Relaxed structures from a DFT study of Mo substituting for Co at the Σ11 (113)[1-10] symmetric tilt grain boundary in fluorite CoSi2

They can include metastable forms and reference structures, such as a clean host or a free molecule. Learned potentials proposed many of the starting structures, and made any amorphous part.

A periodic cell (Co59MoSi120), relaxed in r2SCAN with the first 26 atoms held:
180
Lattice="9.3966 6.233 0 -5.638 6.233 0 0 0 24.167" pbc="T T T"
Si -1.751 3.025 0.036
Si 1.753 2.995 0.038
Si 3.632 9.229 0.038
Si 0.128 9.258 0.036
Si -3.774 4.719 1.103
Si 3.744 4.719 1.103
Si 0.012 4.784 1.135
Si 1.891 11.017 1.135
Si -1.89 6.442 1.382
Si 5.627 6.442 1.382
Si 0.009 0.153 1.489
Si 1.889 6.386 1.489
Si 1.903 6.186 22.574
Si 3.783 12.419 22.574
Si -1.891 6.326 22.694
Si 5.626 6.326 22.694
Co -0.003 2.228 22.853
Co 1.876 8.461 22.853
Si -3.765 4.527 23.04
Si 3.752 4.527 23.04
Si -0.001 4.692 23.037
Si 1.878 10.925 23.037
Co -3.831 6.83 24.094
Co 3.687 6.83 24.094
Co 0.06 6.886 24.142
Co 7.578 6.886 24.142
Co 1.869 4.041 2.047
Co -1.874 4.107 2.025
Co 5.645 4.107 2.027
Co 3.749 10.277 2.051
Si 1.883 1.766 2.289
Si 0 8.031 2.282
Si 3.759 8 2.287
Si 7.51 8.031 2.284
Si -0.015 3.485 3.281
Si 3.766 3.486 3.268
Si 1.868 9.724 3.285
Si 5.646 9.721 3.27
Co -0.006 1.21 3.475
Co -1.871 7.442 3.452
Co 1.876 7.446 3.481
Co 5.636 7.442 3.461
Si -1.886 5.198 4.043
Si 1.879 5.186 4.035
Si 5.641 5.198 4.042
Si 3.754 11.424 4.041
Si -3.757 6.876 4.71
Si -0.006 6.886 4.741
Si 3.759 6.877 4.725
Si 7.511 6.89 4.736
Co -3.759 4.628 5.241
Co -0.014 4.632 5.239
Co 3.764 4.619 5.237
Co 1.875 10.867 5.258
Si -0.014 2.324 5.546
Si -1.872 8.547 5.542
Si 1.881 8.557 5.536
Si 5.638 8.556 5.546
Si -1.887 4.048 6.428
Si 1.866 4.039 6.394
Si 5.634 4.066 6.425
Si 3.765 10.288 6.413
Co 1.871 1.735 6.714
Co 3.756 7.975 6.746
Co 0.015 7.994 6.773
Co 7.509 7.984 6.764
Si -3.773 5.725 7.24
Si -0.025 5.72 7.216
Si 3.774 5.723 7.206
Si 7.516 5.739 7.236
Si 0.001 1.18 7.942
Si -1.907 7.4 7.93
Si 1.886 7.411 7.923
Si 5.635 7.408 7.95
Co 1.872 5.18 8.437
Co -1.899 5.168 8.507
Co 5.647 5.162 8.541
Co 3.757 11.39 8.511
Si 1.864 2.843 8.661
Si -1.907 2.884 8.733
Si -0.039 9.079 8.705
Si 3.762 9.097 8.672
Si 3.734 4.492 9.5
Si -0.076 4.582 9.617
Si -3.694 4.601 9.702
Si 1.9 10.996 9.672
Co 0.015 2.331 9.99
Co -1.932 8.461 9.977
Co 5.564 8.515 10.006
Si 1.911 6.316 10.383
Si -0.003 0.069 10.514
Si -1.9 6.105 10.648
Si 5.609 6.303 10.596
Co 1.849 4.068 10.743
Si 0.046 7.624 10.762
Co 3.746 10.198 10.767
Si 3.606 7.827 10.907
Si 1.87 1.574 10.965
Mo 5.694 3.846 11.016
Si 7.512 7.964 10.955
Si 0.124 3.282 12.126
Co -3.819 5.6 12.062
Co 7.615 5.718 12.065
Si 5.545 9.486 12.12
Si 3.535 3.279 12.159
Co 3.746 5.612 12.241
Co 0.032 5.689 12.158
Si 2.106 9.59 12.264
Si 0.033 7.954 13.072
Si 1.859 1.476 13.229
Si 3.746 7.709 13.22
Si 7.528 7.804 13.194
Si -1.853 6.093 13.504
Si 5.663 6.063 13.537
Si 1.854 6.145 13.631
Si 3.751 12.362 13.609
Co -1.891 8.392 14.116
Co 5.62 8.417 14.115
Co 0.007 2.232 14.15
Co 1.902 8.454 14.184
Si -3.751 4.49 14.378
Si 0.002 4.524 14.383
Si 3.74 4.483 14.428
Si 1.904 10.74 14.471
Si -1.89 2.787 15.369
Si 1.887 2.787 15.386
Si -0.018 9.002 15.364
Si 3.784 9.014 15.402
Co -1.885 5.064 15.558
Co 1.872 5.056 15.621
Co 5.641 5.053 15.58
Co 3.783 11.298 15.607
Si 0.007 1.084 16.146
Si -1.873 7.303 16.141
Si 5.634 7.303 16.137
Si 1.878 7.302 16.156
Si -0.013 5.617 16.831
Si 7.523 5.624 16.84
Si -3.743 5.61 16.858
Si 3.767 5.607 16.852
Co -0.005 7.869 17.349
Co 7.516 7.873 17.34
Co 1.889 1.632 17.354
Co 3.766 7.861 17.364
Si -1.885 3.944 17.645
Si 1.882 3.932 17.664
Si 5.635 3.936 17.653
Si 3.773 10.167 17.662
Si 0.002 2.202 18.523
Si -1.876 8.431 18.539
Si 1.88 8.435 18.525
Si 5.646 8.43 18.538
Co -0.005 4.508 18.827
Co 1.884 10.742 18.826
Co -3.752 4.492 18.87
Co 3.762 4.493 18.866
Si -3.764 6.749 19.341
Si 3.752 6.748 19.349
Si 0.007 6.751 19.338
Si 7.526 6.754 19.336
Si 1.873 5.059 20.046
Si 5.648 5.06 20.049
Si 3.757 11.293 20.048
Si -1.871 5.062 20.055
Co 0.001 1.074 20.593
Co -1.876 7.297 20.596
Co 1.878 7.306 20.595
Co 5.642 7.295 20.596
Si -0.008 3.389 20.767
Si 3.765 3.352 20.833
Si 1.873 9.622 20.767
Si 5.645 9.583 20.834
Si 1.951 1.626 21.769
Si -0.08 7.881 21.789
Si 3.831 7.859 21.77
Si 7.439 7.88 21.788
Co 1.85 3.909 22.084
Co -1.854 3.96 22.101
Co 5.663 3.961 22.1
Co 3.729 10.141 22.086

A periodic cell (Co59MoSi120), relaxed in r2SCAN with the first 26 atoms held:
180
Lattice="9.3966 6.233 0 -5.638 6.233 0 0 0 24.167" pbc="T T T"
Si -1.751 3.025 0.036
Si 1.753 2.995 0.038
Si 3.632 9.229 0.038
Si 0.128 9.258 0.036
Si -3.774 4.719 1.103
Si 3.744 4.719 1.103
Si 0.012 4.784 1.135
Si 1.891 11.017 1.135
Si -1.89 6.442 1.382
Si 5.627 6.442 1.382
Si 0.009 0.153 1.489
Si 1.889 6.386 1.489
Si 1.903 6.186 22.574
Si 3.783 12.419 22.574
Si -1.891 6.326 22.694
Si 5.626 6.326 22.694
Co -0.003 2.228 22.853
Co 1.876 8.461 22.853
Si -3.765 4.527 23.04
Si 3.752 4.527 23.04
Si -0.001 4.692 23.037
Si 1.878 10.925 23.037
Co -3.831 6.83 24.094
Co 3.687 6.83 24.094
Co 0.06 6.886 24.142
Co 7.578 6.886 24.142
Co -1.872 4.11 2.028
Co 5.644 4.108 2.028
Co 1.869 4.044 2.05
Co 3.749 10.278 2.051
Si 1.883 1.766 2.284
Si -0.001 8.031 2.281
Si 3.762 7.999 2.283
Si 7.518 8.034 2.284
Si -0.013 3.492 3.287
Si 3.767 3.485 3.264
Si 1.868 9.725 3.283
Si 5.649 9.722 3.268
Co -1.875 7.442 3.447
Co 5.644 7.443 3.446
Co 0 1.216 3.478
Co 1.876 7.449 3.476
Si -1.874 5.201 4.048
Si 1.873 5.195 4.036
Si 5.64 5.202 4.044
Si 3.762 11.429 4.04
Si -3.752 6.882 4.718
Si -0.006 6.894 4.738
Si 3.766 6.879 4.711
Si 7.513 6.895 4.737
Co -3.752 4.631 5.241
Co 3.752 4.627 5.229
Co 1.882 10.872 5.248
Co -0.001 4.641 5.256
Si 0.001 2.333 5.545
Si -1.874 8.556 5.537
Si 1.873 8.564 5.54
Si 5.646 8.558 5.534
Si -1.879 4.072 6.438
Si 1.879 4.054 6.418
Si 5.633 4.052 6.402
Si 3.763 10.29 6.409
Co 1.884 1.748 6.723
Co 3.757 7.982 6.708
Co 7.522 8.007 6.75
Co -0.001 7.999 6.756
Si -3.759 5.741 7.234
Si 0.007 5.742 7.248
Si 3.737 5.738 7.213
Si 7.527 5.75 7.234
Si 0.002 1.203 7.947
Si 1.885 7.412 7.92
Si 5.638 7.438 7.932
Si -1.881 7.436 7.953
Co 5.614 5.191 8.433
Co -1.881 5.207 8.505
Co 1.882 5.17 8.498
Co 3.767 11.413 8.477
Si 3.764 9.097 8.65
Si -1.875 2.913 8.723
Si 1.901 2.863 8.668
Si -0.001 9.132 8.734
Si 1.807 10.813 9.583
Si -3.685 4.623 9.683
Si 3.835 4.596 9.65
Si -0.063 4.65 9.677
Co 0.041 2.384 9.973
Co -1.893 8.525 10.019
Co 1.917 8.511 9.96
Co 5.622 8.567 9.963
Si -0.024 0.08 10.441
Si 5.64 6.238 10.46
Si 1.879 6.274 10.499
Si -1.874 6.162 10.613
Co 3.774 10.198 10.721
Co 1.906 4.016 10.773
Si 1.871 1.568 10.946
Si 3.784 7.794 10.94
Si 0.017 7.924 10.949
Si 7.523 7.988 10.938
Co 0.069 5.642 12.005
Mo 7.527 5.579 12.013
Si 3.666 3.233 12.123
Si 0.085 3.263 12.114
Co -3.828 5.621 12.059
Co 3.736 5.612 12.079
Si 1.948 9.335 12.132
Si 5.559 9.489 12.106
Si 1.856 1.506 13.218
Si 0.024 7.738 13.193
Si 3.764 7.719 13.226
Si 7.51 7.834 13.205
Si -1.881 6.053 13.458
Si 1.89 6.061 13.553
Si 5.626 6.119 13.638
Si 3.753 12.391 13.66
Co -1.877 8.378 14.11
Co 5.614 8.464 14.148
Co 0.009 2.255 14.159
Co 1.894 8.344 14.18
Si -3.776 4.51 14.38
Si -0.003 4.521 14.37
Si 3.771 4.451 14.396
Si 1.87 10.662 14.424
Si -1.891 2.784 15.382
Si 1.905 2.766 15.385
Si -0.001 8.99 15.369
Si 3.746 9.014 15.395
Co -1.885 5.066 15.537
Co 1.889 5.034 15.576
Co 5.619 5.033 15.618
Co 3.763 11.289 15.626
Si -0.008 1.077 16.143
Si -1.88 7.3 16.146
Si 5.637 7.297 16.141
Si 1.879 7.275 16.181
Si -3.746 5.601 16.849
Si -0.004 5.602 16.812
Si 7.507 5.614 16.83
Si 3.753 5.59 16.866
Co 7.512 7.868 17.346
Co 1.88 1.621 17.351
Co 3.76 7.847 17.36
Co -0.004 7.852 17.353
Si -1.886 3.942 17.638
Si 1.883 3.924 17.652
Si 5.628 3.916 17.672
Si 3.763 10.151 17.669
Si -0.003 2.196 18.524
Si -1.88 8.421 18.538
Si 1.877 8.43 18.529
Si 5.64 8.424 18.539
Co -0.003 4.506 18.816
Co 1.88 10.738 18.829
Co -3.753 4.488 18.864
Co 3.75 4.482 18.877
Si -3.767 6.744 19.341
Si 0.005 6.746 19.345
Si 3.753 6.74 19.35
Si 7.523 6.75 19.335
Si -1.872 5.056 20.049
Si 1.867 5.056 20.05
Si 3.756 11.291 20.046
Si 5.641 5.057 20.05
Co 0 1.073 20.594
Co -1.879 7.291 20.597
Co 1.879 7.304 20.596
Co 5.641 7.294 20.598
Si 3.762 3.344 20.838
Si -0.008 3.389 20.764
Si 1.873 9.62 20.769
Si 5.645 9.582 20.832
Si 1.951 1.623 21.772
Si -0.081 7.878 21.789
Si 3.831 7.857 21.773
Si 7.438 7.881 21.787
Co 1.849 3.906 22.087
Co -1.854 3.961 22.099
Co 5.662 3.959 22.1
Co 3.73 10.141 22.084

A periodic cell (Co59MoSi120), relaxed in r2SCAN with the first 26 atoms held:
180
Lattice="9.3966 6.233 0 -5.638 6.233 0 0 0 24.167" pbc="T T T"
Si -1.751 3.025 0.036
Si 1.753 2.995 0.038
Si 3.632 9.229 0.038
Si 0.128 9.258 0.036
Si -3.774 4.719 1.103
Si 3.744 4.719 1.103
Si 0.012 4.784 1.135
Si 1.891 11.017 1.135
Si -1.89 6.442 1.382
Si 5.627 6.442 1.382
Si 0.009 0.153 1.489
Si 1.889 6.386 1.489
Si 1.903 6.186 22.574
Si 3.783 12.419 22.574
Si -1.891 6.326 22.694
Si 5.626 6.326 22.694
Co -0.003 2.228 22.853
Co 1.876 8.461 22.853
Si -3.765 4.527 23.04
Si 3.752 4.527 23.04
Si -0.001 4.692 23.037
Si 1.878 10.925 23.037
Co -3.831 6.83 24.094
Co 3.687 6.83 24.094
Co 0.06 6.886 24.142
Co 7.578 6.886 24.142
Co -1.874 4.109 2.028
Co 5.645 4.109 2.029
Co 1.87 4.045 2.051
Co 3.75 10.277 2.051
Si 1.882 1.766 2.284
Si -0.001 8.032 2.281
Si 3.761 8 2.285
Si 7.514 8.032 2.282
Si -0.014 3.489 3.282
Si 3.768 3.49 3.269
Si 1.868 9.722 3.283
Si 5.648 9.724 3.272
Co -1.874 7.443 3.446
Co 5.641 7.443 3.448
Co -0.005 1.214 3.477
Co 1.876 7.447 3.477
Si -1.882 5.201 4.045
Si 1.875 5.194 4.042
Si 5.639 5.2 4.048
Si 3.76 11.428 4.039
Si -3.754 6.88 4.71
Si -0.005 6.891 4.737
Si 3.762 6.881 4.716
Si 7.51 6.892 4.737
Co -3.759 4.631 5.247
Co -0.008 4.636 5.247
Co 3.757 4.628 5.243
Co 1.884 10.871 5.247
Si -0.005 2.331 5.542
Si -1.876 8.554 5.534
Si 1.874 8.565 5.543
Si 5.64 8.557 5.54
Si 1.875 4.047 6.407
Si -1.882 4.065 6.434
Si 5.639 4.057 6.415
Si 3.759 10.292 6.421
Co 1.877 1.74 6.711
Co 3.752 7.981 6.717
Co 0 7.998 6.755
Co 7.517 8.003 6.753
Si -3.765 5.73 7.246
Si 0.003 5.739 7.234
Si 3.745 5.739 7.234
Si 7.536 5.748 7.231
Si 0 1.19 7.939
Si -1.884 7.413 7.917
Si 5.628 7.44 7.939
Si 1.883 7.427 7.952
Co 5.649 5.205 8.45
Co -1.873 5.191 8.498
Co 1.865 5.161 8.478
Co 3.758 11.412 8.512
Si 1.88 2.837 8.659
Si -1.878 2.904 8.726
Si -0.015 9.14 8.727
Si 3.755 9.101 8.658
Si 3.834 4.556 9.595
Si -3.681 4.625 9.688
Si -0.069 4.599 9.671
Si 1.807 10.89 9.664
Co 0.011 2.311 9.988
Co -1.9 8.45 9.974
Co 1.885 8.629 9.978
Co 5.612 8.566 9.977
Si 1.852 6.31 10.428
Si -0.036 0.056 10.499
Si 5.661 6.216 10.523
Si -1.852 6.127 10.618
Co 1.875 3.945 10.712
Co 3.762 10.235 10.772
Si 1.878 1.536 10.933
Si 3.748 7.833 10.913
Si 0.016 7.932 10.944
Si 7.502 7.961 10.949
Mo 3.686 5.549 12.043
Co -3.807 5.602 12.04
Co 0.103 5.63 12.009
Co 7.606 5.67 12.005
Si 3.688 3.069 12.128
Si 0.134 3.249 12.109
Si 1.973 9.516 12.124
Si 5.545 9.473 12.115
Si 1.873 1.454 13.219
Si 0.015 7.756 13.193
Si 3.747 7.788 13.232
Si 7.519 7.785 13.185
Si -1.852 6.004 13.441
Si 5.661 6.111 13.587
Si 3.744 12.337 13.564
Si 1.85 6.165 13.68
Co 0.012 2.2 14.126
Co 5.642 8.443 14.142
Co -1.888 8.277 14.157
Co 1.87 8.493 14.154
Si 3.756 4.392 14.422
Si -3.759 4.493 14.373
Si 0.008 4.477 14.384
Si 1.861 10.757 14.389
Si -1.87 2.774 15.37
Si 1.893 2.759 15.379
Si -0.027 9 15.376
Si 3.765 9.009 15.395
Co -1.877 5.05 15.541
Co 1.867 5.037 15.623
Co 5.632 5.044 15.604
Co 3.755 11.289 15.569
Si 0.002 1.071 16.136
Si 1.884 7.304 16.142
Si 5.628 7.296 16.139
Si -1.881 7.277 16.194
Si -3.755 5.591 16.834
Si -0.014 5.605 16.832
Si 7.518 5.613 16.833
Si 3.758 5.599 16.851
Co 7.517 7.862 17.337
Co 1.876 1.614 17.36
Co 0.001 7.856 17.354
Co 3.76 7.859 17.356
Si -1.886 3.934 17.639
Si 3.763 10.166 17.648
Si 1.883 3.911 17.67
Si 5.631 3.924 17.663
Si -0.004 2.195 18.524
Si -1.88 8.424 18.541
Si 1.883 8.429 18.528
Si 5.641 8.423 18.533
Co -0.007 4.503 18.825
Co 1.884 10.736 18.826
Co -3.757 4.488 18.856
Co 3.759 4.487 18.869
Si -3.767 6.743 19.348
Si 0.008 6.745 19.344
Si 3.75 6.745 19.342
Si 7.523 6.748 19.334
Si 1.871 5.056 20.045
Si 5.646 5.058 20.049
Si 3.757 11.29 20.045
Si -1.876 5.056 20.051
Co -0.003 1.071 20.595
Co -1.877 7.292 20.597
Co 1.879 7.304 20.598
Co 5.641 7.294 20.594
Si 3.764 3.347 20.835
Si -0.01 3.386 20.767
Si 1.873 9.62 20.768
Si 5.643 9.583 20.828
Si 1.95 1.624 21.77
Si -0.081 7.88 21.79
Si 3.832 7.858 21.768
Si 7.437 7.878 21.789
Co 1.849 3.908 22.084
Co -1.855 3.959 22.099
Co 5.663 3.961 22.099
Co 3.73 10.141 22.085

A periodic cell (Co59MoSi120), relaxed in r2SCAN with the first 26 atoms held:
180
Lattice="9.3966 6.233 0 -5.638 6.233 0 0 0 24.167" pbc="T T T"
Si -1.751 3.025 0.036
Si 1.753 2.995 0.038
Si 3.632 9.229 0.038
Si 0.128 9.258 0.036
Si -3.774 4.719 1.103
Si 3.744 4.719 1.103
Si 0.012 4.784 1.135
Si 1.891 11.017 1.135
Si -1.89 6.442 1.382
Si 5.627 6.442 1.382
Si 0.009 0.153 1.489
Si 1.889 6.386 1.489
Si 1.903 6.186 22.574
Si 3.783 12.419 22.574
Si -1.891 6.326 22.694
Si 5.626 6.326 22.694
Co -0.003 2.228 22.853
Co 1.876 8.461 22.853
Si -3.765 4.527 23.04
Si 3.752 4.527 23.04
Si -0.001 4.692 23.037
Si 1.878 10.925 23.037
Co -3.831 6.83 24.094
Co 3.687 6.83 24.094
Co 0.06 6.886 24.142
Co 7.578 6.886 24.142
Co -1.872 4.107 2.03
Co 5.644 4.106 2.03
Co 1.87 4.042 2.053
Co 3.749 10.276 2.051
Si 1.883 1.763 2.288
Si -0.002 8.03 2.285
Si 3.761 7.998 2.285
Si 7.517 8.03 2.286
Si -0.012 3.487 3.288
Si 3.768 3.486 3.274
Si 1.868 9.715 3.283
Si 5.647 9.715 3.269
Co 5.64 7.435 3.446
Co -0.001 1.209 3.482
Co -1.875 7.437 3.452
Co 1.878 7.439 3.477
Si 1.879 5.184 4.047
Si 3.757 11.419 4.045
Si -1.876 5.193 4.053
Si 5.638 5.191 4.053
Si -3.753 6.87 4.723
Si -0.004 6.879 4.732
Si 3.765 6.868 4.715
Si 7.508 6.878 4.732
Co -3.759 4.617 5.244
Co 0.001 4.625 5.263
Co 3.76 4.619 5.256
Co 1.878 10.855 5.253
Si -0.009 2.319 5.55
Si -1.87 8.544 5.544
Si 5.635 8.543 5.539
Si 1.883 8.551 5.545
Si -1.885 4.042 6.43
Si 1.882 4.048 6.435
Si 5.639 4.042 6.435
Si 3.759 10.266 6.419
Co 1.877 1.737 6.728
Co 3.757 7.954 6.725
Co 7.505 7.977 6.747
Co 0.013 7.974 6.75
Si -3.772 5.716 7.239
Si 7.523 5.722 7.241
Si 0.019 5.72 7.253
Si 3.75 5.714 7.253
Si -0.013 1.158 7.925
Si -1.869 7.396 7.923
Si 1.888 7.396 7.95
Si 5.63 7.406 7.955
Co 1.886 5.147 8.544
Co -1.881 5.164 8.494
Co 5.644 5.166 8.505
Co 3.75 11.376 8.496
Si 1.886 2.82 8.677
Si -1.907 2.866 8.721
Si 0.016 9.093 8.729
Si 3.762 9.066 8.67
Si 3.859 4.533 9.646
Si -0.084 4.552 9.619
Si -3.689 4.584 9.674
Si 1.809 10.82 9.671
Co -0.027 2.269 9.954
Co -1.864 8.452 9.961
Co 1.915 8.53 10.009
Co 5.608 8.523 10.007
Si 1.864 6.302 10.54
Si 9.329 6.26 10.488
Si -1.853 6.122 10.612
Si 5.659 6.141 10.602
Si 1.88 1.405 10.815
Co 3.758 10.229 10.762
Mo 1.881 3.91 11
Si 3.784 7.772 10.967
Si 0.008 7.913 10.961
Si 7.492 7.922 10.955
Co 7.6 5.662 12.039
Si 3.962 3.25 12.148
Co 3.839 5.63 12.133
Co -3.852 5.667 12.079
Co -0.046 5.696 12.105
Si 2.01 9.487 12.125
Si 5.497 9.482 12.12
Si -0.198 3.287 12.151
Si 1.861 1.724 13.103
Si 3.765 7.718 13.24
Si 0.008 7.759 13.226
Si 7.521 7.768 13.21
Si -1.932 6.119 13.505
Si 1.887 6.051 13.532
Si 5.673 6.072 13.535
Si 3.776 12.398 13.588
Co -1.882 8.408 14.148
Co 1.89 8.431 14.136
Co 5.642 8.431 14.129
Co -0.014 2.226 14.161
Si -3.759 4.507 14.361
Si -0.031 4.53 14.401
Si 3.781 4.486 14.414
Si 1.888 10.73 14.379
Si -1.898 2.801 15.382
Si 1.881 2.778 15.375
Si 0.009 9.009 15.383
Si 3.768 9.014 15.382
Co -1.905 5.084 15.564
Co 1.882 5.057 15.573
Co 5.656 5.056 15.579
Co 3.763 11.295 15.568
Si 0.002 1.078 16.144
Si 1.882 7.306 16.142
Si 5.638 7.307 16.142
Si -1.884 7.314 16.159
Si -0.007 5.622 16.813
Si 3.768 5.607 16.839
Si 7.526 5.624 16.828
Si -3.765 5.612 16.85
Co 7.516 7.876 17.345
Co 1.877 1.635 17.354
Co 0.003 7.868 17.352
Co 3.762 7.864 17.35
Si 1.883 3.939 17.644
Si -1.891 3.95 17.645
Si 3.765 10.17 17.645
Si 5.637 3.94 17.653
Si -0.002 2.209 18.523
Si -1.877 8.434 18.534
Si 1.884 8.436 18.524
Si 5.64 8.431 18.535
Co -0.001 4.515 18.814
Co 1.885 10.745 18.822
Co -3.761 4.495 18.863
Co 3.759 4.496 18.858
Si -3.767 6.751 19.341
Si 0.007 6.755 19.341
Si 3.753 6.752 19.34
Si 7.524 6.756 19.336
Si -1.873 5.063 20.048
Si 1.874 5.062 20.041
Si 5.646 5.062 20.046
Si 3.755 11.296 20.049
Co 0 1.078 20.592
Co -1.878 7.299 20.594
Co 1.88 7.308 20.595
Co 5.641 7.296 20.595
Si -0.008 3.396 20.762
Si 3.763 3.355 20.828
Si 1.874 9.625 20.765
Si 5.643 9.586 20.829
Si 1.952 1.626 21.772
Si -0.08 7.882 21.786
Si 3.832 7.859 21.77
Si 7.437 7.882 21.788
Co 1.849 3.911 22.082
Co -1.854 3.962 22.097
Co 5.663 3.962 22.097
Co 3.729 10.142 22.086

A slab (Co59MoSi120, net moment 1.2 μB), relaxed in r2SCAN with the first 26 atoms held:
180
Lattice="9.3966 6.233 0 -5.638 6.233 0 0 0 36.9" pbc="T T F"
Si 1.898 6.158 16.86
Si 3.777 12.391 16.86
Si -1.894 6.297 16.988
Si 5.623 6.297 16.988
Co -0.006 2.196 17.152
Co 1.874 8.429 17.152
Si -3.769 4.502 17.34
Si 3.748 4.502 17.34
Si -0.004 4.662 17.339
Si 1.875 10.895 17.339
Co -3.834 6.801 18.39
Co 3.683 6.801 18.39
Co 0.057 6.857 18.439
Co 7.574 6.857 18.439
Si -1.757 2.994 18.504
Si 1.75 2.966 18.503
Si 0.123 9.226 18.504
Si 3.63 9.199 18.503
Si -3.775 4.689 19.567
Si 3.742 4.689 19.567
Si 0.009 4.753 19.599
Si 1.889 10.986 19.599
Si -1.894 6.41 19.857
Si 5.624 6.41 19.857
Si 0.006 0.122 19.954
Si 1.886 6.355 19.954
Si 1.926 9.082 6.188
Si -0.002 3.183 6.554
Co 0.032 5.435 6.824
Si -0.014 7.618 7.064
Si 1.709 1.647 7.327
Si 3.647 7.801 7.265
Si 7.681 7.911 7.314
Mo 5.688 3.832 7.388
Si 5.651 6.212 7.774
Si -1.85 6.08 7.931
Si 1.881 6.149 7.928
Si -0.01 0.11 8.044
Co -1.892 8.352 8.242
Co 5.609 8.343 8.27
Co 1.829 8.43 8.455
Si -3.744 4.356 8.712
Si 3.644 4.409 8.686
Co -0.014 2.286 8.786
Si 0.004 4.488 8.807
Si 1.939 10.687 8.795
Si -2.016 2.739 9.632
Si 1.983 2.733 9.642
Si -0.067 8.917 9.638
Si 3.763 8.934 9.583
Co 5.59 5.012 9.848
Co -1.921 5.012 9.949
Co 1.913 5.024 9.949
Co 3.776 11.216 9.869
Si -1.896 7.264 10.342
Si 5.616 7.26 10.344
Si 1.878 7.273 10.406
Si 0.002 0.938 10.526
Si -0.007 5.581 11.145
Si 7.474 5.565 11.113
Si -3.774 5.558 11.171
Si 3.785 5.58 11.172
Co 1.898 1.589 11.627
Co -0.025 7.836 11.594
Co 3.773 7.829 11.598
Co 7.482 7.811 11.61
Si 5.627 3.898 11.931
Si 3.766 10.114 11.94
Si -1.894 3.87 11.984
Si 1.889 3.883 11.976
Si -0.011 2.163 12.815
Si -1.88 8.399 12.832
Si 1.875 8.397 12.791
Si 5.626 8.395 12.825
Co -0.003 4.465 13.123
Co 1.874 10.708 13.103
Co -3.77 4.452 13.172
Co 3.766 4.461 13.168
Si -3.762 6.712 13.63
Si 0 6.718 13.602
Si 3.748 6.724 13.611
Si 7.518 6.717 13.63
Si -1.878 5.026 14.348
Si 1.873 5.029 14.339
Si 5.645 5.025 14.347
Si 3.74 11.258 14.341
Co -0.002 1.044 14.879
Co -1.874 7.263 14.883
Co 1.868 7.281 14.871
Co 5.635 7.262 14.882
Si 3.766 3.317 15.131
Si -0.011 3.355 15.068
Si 5.637 9.548 15.134
Si 1.869 9.592 15.052
Si 1.95 1.595 16.061
Si -0.081 7.85 16.08
Si 3.821 7.828 16.053
Si 7.434 7.85 16.076
Co -1.858 3.929 16.399
Co 1.847 3.879 16.38
Co 5.661 3.929 16.4
Co 3.723 10.111 16.382
Co 1.869 4.016 20.517
Co -1.876 4.078 20.499
Co 5.64 4.078 20.498
Co 3.748 10.249 20.517
Si 1.879 1.738 20.759
Si -0.006 8 20.757
Si 3.759 7.971 20.758
Si 7.512 8 20.757
Si -0.013 3.453 21.745
Si 3.764 3.459 21.744
Si 1.867 9.687 21.745
Si 5.643 9.692 21.744
Co -0.004 1.18 21.95
Co -1.881 7.415 21.931
Co 1.876 7.414 21.949
Co 5.636 7.415 21.93
Si -1.887 5.171 22.52
Si 1.877 5.164 22.509
Si 5.63 5.171 22.52
Si 3.756 11.397 22.509
Si -3.757 6.849 23.203
Si 3.76 6.848 23.203
Si -0.006 6.861 23.22
Si 7.511 6.861 23.22
Co -3.765 4.593 23.724
Co -0.001 4.601 23.704
Co 3.753 4.593 23.724
Co 1.878 10.834 23.704
Si -0.01 2.301 24.013
Si -1.891 8.521 24.03
Si 1.87 8.535 24.013
Si 5.626 8.521 24.029
Si -1.874 4.027 24.89
Si 1.869 4.009 24.887
Si 5.643 4.027 24.889
Si 3.748 10.242 24.887
Co 1.844 1.705 25.224
Co 3.723 7.938 25.224
Co 0.012 7.976 25.238
Co 7.529 7.976 25.238
Si -3.77 5.705 25.711
Si 0.033 5.728 25.675
Si 3.747 5.705 25.711
Si 7.55 5.729 25.675
Si -1.886 7.408 26.418
Si 5.632 7.408 26.418
Si -0.024 1.167 26.505
Si 1.856 7.4 26.505
Co 1.842 5.126 26.946
Co -1.815 5.177 26.904
Co 5.702 5.177 26.903
Co 3.721 11.359 26.946
Si 1.809 2.824 27.175
Si -1.876 2.875 27.232
Si 0.004 9.108 27.231
Si 3.688 9.057 27.175
Si -3.681 4.613 28.012
Si 3.836 4.613 28.012
Si -0.067 4.551 28.166
Si 1.812 10.784 28.166
Co -1.944 8.599 28.337
Co 5.573 8.599 28.337
Co -0.042 2.299 28.575
Co 1.837 8.532 28.575
Si 0.011 0.061 28.933
Si -1.861 6.331 28.938
Si 1.89 6.294 28.933
Si 5.656 6.331 28.937
Co 1.913 3.967 29.229
Co 3.792 10.201 29.229
Si 1.911 1.695 29.65
Si 3.791 7.928 29.65
Si -0.123 8.047 29.569
Si 7.393 8.047 29.569
Co -3.761 5.688 29.964
Co 3.756 5.688 29.964
Si 3.923 3.505 30.415
Si 5.802 9.738 30.415
